Relaxed point defects in CaCeTiN3 (C2/c)

Each is one defect in a periodic cell, named by the atoms that it adds and removes. Nearby atoms may have rearranged, and its site needn't be the most stable one. Unless it was free, the lattice is the bulk crystal's, which may come from another functional.

One N vacancy (Ca12Ce12N35Ti12, net moment 13 μB), relaxed in r2SCAN:
71
Lattice="-8.5839 5.276 0.0075 -17.1678 0 0.015 -33.4958 0 12.2276" pbc="T T T"
N -15.349 4.317 0.532
N -21.192 4.354 0.529
N -9.676 4.369 0.501
Ce -24.36 4.197 0.943
Ce -12.945 4.211 0.939
Ce -18.712 4.22 0.954
N -7.606 1.831 1.356
N -18.994 1.879 1.38
Ca -21.472 2.237 1.725
Ca -16.01 2.243 1.672
Ca -10.008 2.265 1.687
Ti -18.589 0.127 2.033
Ti -7.137 0.115 2.027
Ti -12.929 0.062 2.065
N -28.429 4.294 3.037
N -16.99 4.298 3.03
N -22.678 0.239 3.072
N -16.967 0.235 3.069
N -11.282 0.284 3.054
N -22.604 4.173 3.127
Ti -15.286 0.149 4.034
Ti -26.791 0.136 4.081
Ti -21.044 0.116 4.096
Ca -18.164 2.243 4.447
Ca -23.863 2.257 4.424
Ca -29.571 2.239 4.498
N -26.296 1.853 4.739
N -20.54 1.831 4.757
N -32.002 1.85 4.78
Ce -32.417 4.175 5.174
Ce -26.652 4.191 5.158
Ce -20.967 4.163 5.163
N -29.951 4.347 5.623
N -35.664 4.354 5.609
N -24.225 4.374 5.578
N -35.013 0.989 6.632
N -29.28 0.983 6.633
N -23.572 0.987 6.618
Ce -32.552 1.152 7.05
Ce -38.272 1.156 7.077
Ce -26.823 1.166 7.054
N -38.683 3.485 7.495
N -32.964 3.494 7.486
N -27.231 3.49 7.468
Ca -41.089 3.091 7.792
Ca -35.36 3.093 7.781
Ca -29.639 3.09 7.795
Ti -32.468 5.211 8.144
Ti -43.915 5.207 8.152
Ti -38.194 5.208 8.152
N -36.56 1.043 9.174
N -42.269 1.055 9.18
N -30.826 1.056 9.166
N -47.998 5.1 9.186
N -42.28 5.089 9.171
N -36.568 5.108 9.198
Ti -52.075 5.208 10.201
Ti -46.362 5.203 10.205
Ti -40.645 5.212 10.19
Ca -49.179 3.091 10.564
Ca -43.459 3.101 10.568
Ca -37.769 3.08 10.553
N -51.594 3.501 10.893
N -45.889 3.473 10.859
N -40.161 3.487 10.86
Ce -46.253 1.15 11.227
Ce -40.561 1.162 11.288
Ce -34.839 1.173 11.27
N -49.556 0.998 11.703
N -43.838 0.982 11.702
N -38.072 0.961 11.741
